Relaxed structures: ScHfN2

One point defect at a time was put into ScHfN2: Sc vacancy; Hf-on-Sc antisite; Hf vacancy. The perfect cell has 28 atoms. Its lattice was held, and the atoms relaxed.

ScHfN2 (R-3m), relaxed in PBEsol:
{"group": "R-3m", "cell": {"a": 3.169, "c": 15.53}, "sites": [["Hf", "3b", 0, 0, 0.5], ["N", "6c", 0, 0, 0.2488], ["Sc", "3a", 0, 0, 0]]}

A neutral Sc vacancy in ScHfN2 (R-3m), 28-atom cell, relaxed in r2SCAN:
{"group": "R-3", "cell": {"a": 8.436, "c": 15.629}, "sites": [["Hf", "3b", 0, 0, 0.5], ["Hf", "18f", 0.0481, 0.2336, 0.162], ["N", "6c", 0, 0, 0.2467], ["N", "18f", 0.0455, 0.2375, 0.4179], ["N", "18f", 0.0511, 0.2511, 0.9109], ["Sc", "18f", 0.0494, 0.2431, 0.6671]]}

A neutral Sc vacancy in ScHfN2 (R-3m), 28-atom cell, relaxed in PBEsol:
{"group": "R-3", "cell": {"a": 8.383, "c": 15.53}, "sites": [["Hf", "3b", 0, 0, 0.5], ["Hf", "18f", 0.0483, 0.8145, 0.1622], ["N", "6c", 0, 0, 0.2473], ["N", "18f", 0.0458, 0.8082, 0.4176], ["N", "18f", 0.051, 0.8005, 0.9115], ["Sc", "18f", 0.0493, 0.8065, 0.6671]]}

A neutral Hf-on-Sc antisite in ScHfN2 (R-3m), 28-atom cell, relaxed in r2SCAN:
{"group": "R-3", "cell": {"a": 8.436, "c": 15.629}, "sites": [["Hf", "3a", 0, 0, 0], ["Hf", "3b", 0, 0, 0.5], ["Hf", "18f", 0.0467, 0.239, 0.1675], ["N", "6c", 0, 0, 0.2484], ["N", "18f", 0.0469, 0.2366, 0.9159], ["N", "18f", 0.0476, 0.2379, 0.4182], ["Sc", "18f", 0.047, 0.2369, 0.6664]]}

A neutral Hf-on-Sc antisite in ScHfN2 (R-3m), 28-atom cell, relaxed in PBEsol:
{"group": "R-3", "cell": {"a": 8.383, "c": 15.53}, "sites": [["Hf", "3a", 0, 0, 0], ["Hf", "3b", 0, 0, 0.5], ["Hf", "18f", 0.0468, 0.8078, 0.1674], ["N", "6c", 0, 0, 0.2488], ["N", "18f", 0.047, 0.8099, 0.9162], ["N", "18f", 0.0476, 0.8097, 0.4178], ["Sc", "18f", 0.047, 0.8102, 0.6665]]}

A neutral Hf vacancy in ScHfN2 (R-3m), 28-atom cell, relaxed in r2SCAN:
{"group": "R-3", "cell": {"a": 8.436, "c": 15.629}, "sites": [["Hf", "18f", 0.0525, 0.2468, 0.1672], ["N", "6c", 0, 0, 0.249], ["N", "18f", 0.0437, 0.2372, 0.9142], ["N", "18f", 0.0513, 0.2569, 0.4151], ["Sc", "3a", 0, 0, 0], ["Sc", "18f", 0.0491, 0.2327, 0.6628]]}

A neutral Hf vacancy in ScHfN2 (R-3m), 28-atom cell, relaxed in PBEsol:
{"group": "R-3", "cell": {"a": 8.383, "c": 15.53}, "sites": [["Hf", "18f", 0.0522, 0.8059, 0.6671], ["N", "6c", 0, 0, 0.2507], ["N", "18f", 0.0442, 0.8069, 0.4146], ["N", "18f", 0.0511, 0.7954, 0.915], ["Sc", "3b", 0, 0, 0.5], ["Sc", "18f", 0.0491, 0.8162, 0.1629]]}
